Relaxed structures: amorphous Co55B30Fe15

A learned potential made each cell by melting and quenching, and DFT then relaxed it at 0 K.

A cell of the glass, with its volume free (B30Co54Fe15), relaxed in r2SCAN:
99
Lattice="9.7131 0 0 0 9.7131 0 0 0 9.7131" pbc="T T T"
B 4.967 0.034 0.012
Co 0.727 5.718 0.023
Co 4.449 7.809 0.211
Co 7.987 8.727 0.171
Co 6.857 3.774 0.429
Co 5.294 5.55 0.408
Co 2.018 7.719 0.394
Co 4.545 1.928 0.533
B 4.082 4.046 0.616
B 9.429 7.372 0.596
Co 1.902 1.521 0.673
B 6.355 7.352 0.699
Co 0.371 3.307 0.893
Co 9.057 1.186 0.985
Co 3.075 5.694 1.4
Co 3.479 9.543 1.596
B 6.768 5.526 1.716
B 9.291 8.786 1.694
Co 6.046 9.177 1.73
Co 8.733 5.155 1.823
Co 6.848 1.898 1.962
Co 2.892 3.29 1.962
B 3.511 7.571 1.966
Co 7.904 7.372 2.207
Fe 5.241 3.958 2.443
Fe 0.824 7.125 2.435
B 2.724 1.463 2.475
B 7.47 3.773 2.526
Co 5.349 6.763 2.51
Co 1.101 9.649 2.501
Fe 1.173 4.779 2.65
Co 4.736 1.463 2.89
B 8.599 2.359 2.944
Co 8.272 0.216 3.087
B 2.516 8.44 3.081
Co 0.921 2.23 3.184
B 3.169 4.633 3.372
B 6.328 0.418 3.555
B 9.009 6.119 3.646
Co 3.128 6.597 3.711
Co 7.051 5.399 3.79
Fe 4.53 8.728 3.771
Co 9.005 4.016 4.094
Co 2.82 0.567 4.181
Fe 6.643 2.713 4.215
Fe 6.797 8.08 4.198
Co 3.66 2.844 4.356
Fe 9.244 8.205 4.398
B 0.738 0.399 4.51
B 5.037 6.871 4.555
Co 4.686 4.907 4.652
Fe 1.046 6.089 4.821
Co 1.68 3.965 4.923
Co 8.992 1.68 4.968
Co 1.829 8.271 4.958
B 7.42 0.35 5.098
Co 5.368 0.824 5.269
B 7.491 4.084 5.588
Co 1.557 1.81 5.765
B 3.683 1.672 5.939
Co 8.667 5.864 5.878
Co 6.284 6.028 5.957
Co 5.287 3.199 6.194
Fe 3.478 6.561 6.163
Co 5.31 8.211 6.212
B 0.351 7.473 6.281
Co 7.871 8.239 6.405
Co 3.33 9.355 6.399
Co 9.363 3.523 6.549
Co 7.277 2.059 6.588
Co 0.532 9.52 6.631
B 6.589 0.093 6.709
Fe 2.917 3.547 6.944
B 4.704 4.981 6.935
Co 1.234 5.469 7.177
B 2.724 1.294 7.333
B 7.615 6.574 7.541
Fe 7.11 4.463 7.62
Co 1.951 7.797 7.599
Fe 4.945 1.265 7.724
Fe 8.437 0.401 7.863
B 4.009 7.998 7.908
B 9.038 5.351 7.973
Fe 5.552 6.539 8.084
Co 1.038 1.944 8.209
Co 9.383 7.445 8.176
B 6.394 2.682 8.364
Co 6.213 8.759 8.414
Co 4.775 3.768 8.535
B 0.425 3.934 8.478
Co 3.27 5.938 8.57
Co 8.482 2.615 8.719
B 3.185 2.196 8.758
Co 3.086 0.011 8.869
Co 2.293 3.919 9.313
Fe 0.629 9.397 9.329
B 8.714 4.434 9.538
Co 7.762 6.2 9.529
Co 6.776 1.114 9.556

A cell of the glass, with its volume free (B30Co56Fe15), relaxed in r2SCAN:
101
Lattice="9.8139 0 0 0 9.8139 0 0 0 9.8139" pbc="T T T"
B 4.441 3.905 0.16
B 8.786 5.13 0.235
Co 0.943 5.422 0.25
B 1.816 1.827 0.292
Co 4.253 1.723 0.356
Co 6.949 5.976 0.373
B 8.391 1.942 0.541
Co 0.132 3.156 0.701
Co 2.583 3.693 0.74
B 2.657 6.458 0.674
Fe 2.718 9.559 0.694
Co 8.51 9.661 0.725
B 5.572 7.362 1.024
Co 5.167 9.327 1.237
Co 5.944 3.475 1.322
Co 4.455 5.604 1.256
Co 1.025 7.8 1.324
Co 0.499 0.881 1.81
Co 7.463 7.954 1.771
Co 8.053 4.264 2.014
Fe 9.256 6.303 2.115
Co 3.355 7.674 2.104
Co 7.565 1.644 2.184
Co 3.031 1.418 2.304
Co 5.329 1.537 2.473
B 7.19 6.127 2.456
Fe 2.041 5.526 2.607
Co 1.575 3.058 2.657
Co 3.91 3.698 2.813
B 0.161 4.554 2.971
Co 5.426 7.392 3.036
B 8.59 0.305 3.107
Co 1.966 9.308 3.116
B 6.697 3.146 3.241
Fe 9.278 2.567 3.275
B 4.134 5.774 3.287
Fe 6.546 9.493 3.255
Co 6.007 5.002 3.397
B 1.491 7.395 3.374
Co 9.455 8.387 3.399
Co 4.161 9.659 3.945
Co 7.488 7.008 4.308
Fe 8.328 4.511 4.494
Co 0.335 6.175 4.545
Co 3.308 7.172 4.55
Co 0.112 0.71 4.606
Co 2.37 1.394 4.587
Co 4.783 2.282 4.562
Co 1.216 3.89 4.725
Co 7.316 1.992 4.788
B 5.299 6.444 4.789
B 6.235 3.726 4.872
Co 4.234 4.707 5.066
Co 7.845 9.418 5.084
B 5.87 0.62 5.153
B 9.216 2.819 5.338
Co 1.334 8.357 5.333
B 9.083 7.883 5.383
Co 5.58 8.445 5.481
B 8.493 6.125 5.941
Co 6.561 5.331 6.066
B 1.704 0.35 6.242
B 8.62 1.34 6.247
Fe 2.879 3.031 6.156
Co 2.277 5.639 6.39
Co 4.259 0.939 6.459
Co 0.726 2.075 6.547
Co 9.798 4.646 6.589
Fe 5.675 3.035 6.723
Fe 3.415 8.57 6.65
Fe 4.584 6.511 6.795
Co 9.479 9.506 6.893
Co 8.026 3.152 7.005
B 4.104 4.539 7.039
Fe 7.576 7.821 6.978
Co 6.851 0.523 7.121
Fe 0.174 7.064 7.12
B 1.488 8.857 7.424
B 5.509 8.264 7.55
Co 7.972 5.562 7.994
Co 2.273 1.01 8.144
B 5.317 1.547 8.136
B 1.091 5.373 8.079
B 6.216 6.718 8.204
Fe 3.775 2.95 8.28
Co 1.428 3.325 8.442
Co 5.531 4.877 8.513
Fe 9.286 1.598 8.567
B 9.469 4.239 8.647
B 2.787 8.898 8.612
B 8.406 9.226 8.56
Co 1.794 7.235 8.748
Co 4.611 9.659 8.676
Fe 3.131 5.252 8.75
B 5.739 2.938 9.123
Co 4.302 7.357 9.254
Co 6.68 8.395 9.294
Co 0.636 9.341 9.264
Co 7.657 3.548 9.387
Co 8.999 7.311 9.502
Co 6.615 1.183 9.686

A cell of the glass, with its volume free (B30Co54Fe15), relaxed in r2SCAN:
99
Lattice="9.7238 0 0 0 9.7238 0 0 0 9.7238" pbc="T T T"
Co 1.033 6.229 0.127
B 5.153 2.044 0.172
Co 5.554 4.199 0.348
B 8.802 9.245 0.306
Co 1.093 8.875 0.504
Co 7.913 3.275 0.749
B 2.312 4.83 0.665
Co 7.422 5.655 0.73
Co 7.058 8.166 0.723
Fe 9.638 1.404 0.916
B 9.229 4.9 0.866
Co 4.339 8.394 1.188
Co 3.938 1.013 1.432
Fe 9.184 7.256 1.446
B 5.954 0.003 1.469
B 4.479 2.934 1.629
Co 5.352 6.284 1.722
B 1.841 0.6 1.775
Co 2.115 2.649 1.861
Co 6.239 1.942 1.989
B 9.722 3.267 1.988
Co 2.573 6.953 1.981
Co 3.584 4.622 2.139
Co 1.038 4.95 2.161
Co 8.027 0.063 2.359
B 7.309 6.782 2.411
Co 6.057 4.231 2.735
Co 0.806 8.803 2.812
Fe 8.458 5.002 2.928
B 0.742 6.779 3.043
Co 6.022 8.125 3.076
B 3.841 8.13 3.2
Co 0.606 1.409 3.269
Co 8.235 2.59 3.285
Co 2.887 0.18 3.454
Co 5.247 0.427 3.613
Co 4.182 2.594 3.585
B 2.217 5.582 3.612
Co 4.254 6.229 3.793
Co 8.543 7.686 3.782
B 6.23 2.475 4.076
Co 1.338 3.547 4.196
B 3.405 4.324 4.163
B 9.262 9.625 4.166
Co 6.714 6.063 4.342
Co 2.141 7.52 4.312
B 7.236 4.027 4.446
Co 7.43 0.633 4.634
Fe 0.257 5.624 4.684
B 1.9 1.681 4.899
B 9.026 3.645 4.876
Co 5.299 4.201 5.172
Co 4.24 8.325 5.277
Co 1.341 9.496 5.258
Co 6.585 8.347 5.419
Co 3.749 1.041 5.506
B 8.232 6.907 5.538
Co 9.483 1.745 5.566
B 4.91 6.192 5.608
Fe 2.685 5.614 5.721
Fe 7.203 2.613 6.004
Fe 3.049 3.241 5.972
Fe 8.135 4.945 6.188
Fe 8.833 8.921 6.158
B 2.314 7.822 6.332
B 5.081 2.586 6.35
Fe 5.797 0.553 6.569
Co 0.637 3.843 6.683
Co 0.616 6.687 6.708
Co 6.375 6.502 6.863
Co 1.71 1.359 6.961
B 8.358 6.894 7.228
B 1.049 8.949 7.211
Co 3.96 6.838 7.258
B 7.714 1.043 7.395
B 5.264 8.382 7.409
Co 3.338 9.306 7.37
Co 4.551 4.464 7.588
Fe 3.958 1.808 7.935
B 2.149 3.032 8.017
Co 2.197 5.103 8.033
Fe 7.261 8.777 7.992
Co 8.53 2.859 8.079
Co 9.445 0.468 8.238
Co 6.19 2.478 8.246
Co 6.908 4.706 8.262
B 0.611 2.191 8.361
Co 9.168 5.289 8.477
Fe 2.111 7.682 8.53
Co 9.399 7.824 8.661
B 7.643 6.741 8.799
B 4.103 8.108 8.872
Co 5.212 0.047 9.094
Co 5.689 6.833 9.072
Fe 2.117 1.162 9.44
Fe 3.4 3.371 9.605
Co 7.372 0.933 9.691
Co 0.807 3.643 9.676
Co 3.633 6.123 9.694

A cell of the glass, with its volume free (B30Co56Fe15), relaxed in r2SCAN:
101
Lattice="9.7962 0 0 0 9.7962 0 0 0 9.7962" pbc="T T T"
Fe 6.67 3.381 0.113
Co 4.218 3.798 0.075
Co 3.521 0.272 0.179
Co 9.221 4.932 0.325
Co 5.802 5.744 0.415
B 7.707 6.317 0.435
B 7.205 1.417 0.649
Co 9.155 2.565 0.769
B 3.181 2.217 0.931
Fe 4.81 7.832 0.904
Co 7.488 8.204 0.935
Co 1.415 1.181 1.016
Co 1.561 3.595 1.047
Co 0.341 8.163 1.032
Co 3.449 5.614 1.218
Co 5.16 1.883 1.421
B 2.132 9.167 1.372
B 7.405 4.954 1.522
Fe 8.901 0.491 1.563
B 4.869 9.722 1.652
Fe 1.182 5.868 1.755
Co 5.629 4.199 2.267
Co 8.603 6.484 2.383
Co 7.416 2.493 2.532
Co 2.717 7.714 2.513
Co 3.404 3.297 2.632
Fe 9.177 4.14 2.63
B 8.751 8.536 2.583
Fe 6.624 0.222 2.692
Co 3.326 0.568 2.697
Co 4.903 6.377 2.787
Co 0.709 2.196 2.93
B 1.542 4.112 3.019
B 0.494 7.438 3.029
B 4.619 8.59 3.014
B 6.886 5.565 3.107
Fe 1.067 9.488 3.316
Fe 6.691 7.776 3.403
B 5.372 2.572 3.499
Co 2.724 5.579 3.663
Fe 8.772 0.625 3.998
B 3.698 2.049 4.019
B 3.148 8.94 4.159
Co 0.451 5.508 4.318
Co 8.925 8.074 4.53
Co 6.614 3.947 4.556
B 5.913 6.026 4.558
Co 1.671 7.55 4.715
Co 5.071 9.715 4.736
B 0.803 1.359 4.777
Co 9.233 2.967 4.77
Co 4.194 7.335 4.775
Co 6.861 1.707 4.856
Co 2.147 3.31 4.881
Co 4.36 4.698 4.906
Co 7.902 5.972 4.854
B 7.187 9.49 5.038
Co 2.737 0.832 5.218
Co 4.722 2.376 5.62
Co 6.5 7.798 5.784
B 0.59 4.198 5.991
Co 0.671 9.446 5.998
Co 8.279 4.27 6.338
Co 2.147 5.491 6.287
B 4.016 6.197 6.442
Co 0.014 6.787 6.37
B 4.29 0.681 6.601
Fe 8.443 1.385 6.603
Co 5.931 5.579 6.607
Fe 0.943 2.082 6.69
Co 2.494 7.794 6.809
Fe 8.382 8.683 6.839
B 3.094 2.177 6.875
B 7.821 6.505 6.94
Co 4.587 8.495 6.914
Co 6.314 0.371 6.97
Co 6.414 3.166 7.164
B 1.878 3.779 7.297
Co 3.954 4.1 7.322
Fe 2.604 0.191 7.742
Co 0.114 4.944 7.837
B 1.445 6.607 7.951
Co 0.639 8.471 8.216
Co 4.756 1.86 8.305
Co 8.529 2.92 8.383
Co 7.455 5.154 8.448
Co 4.198 6.373 8.449
Fe 6.383 7.644 8.397
B 5.513 4.657 8.481
Co 0.377 1.056 8.646
B 6.846 1.595 8.584
Co 2.467 2.463 8.802
Co 8.745 7.125 8.777
B 4.267 8.515 8.821
B 0.676 3.297 8.952
Co 2.171 5.039 9.03
Fe 8.189 9.761 9
Co 5.862 0.032 9.618
B 0.739 6.501 9.564
B 1.566 9.477 9.564
Co 2.512 7.644 9.698
